Relaxed point defects in SiNbP (P4/nmm)

Each is one defect in a periodic cell, named by the atoms that it adds and removes. Nearby atoms may have rearranged, and its site needn't be the most stable one. Unless it was free, the lattice is the bulk crystal's, which may come from another functional.

One interstitial H atom (HNb4P4Si4), relaxed in r2SCAN with the lattice free:
13
Lattice="3.4475 -3.4475 0 -6.9064 -0.0114 -0.0069 17.2582 0.0206 -7.8612" pbc="T T T"
Si 16.362 -2.601 -7.863
Si 19.817 -2.595 -7.859
Si 14.64 -0.88 -7.863
Si 18.093 -0.872 -7.859
Nb 11.181 -2.613 -5.823
Nb 14.633 -2.608 -5.826
P 9.471 -0.876 -5.086
P 6.008 -0.891 -4.793
H 9.034 -1.313 -3.758
P 7.69 -2.657 -3.039
P 4.282 -2.616 -3.049
Nb -0.893 -0.897 -2.061
Nb 2.56 -0.892 -2.005
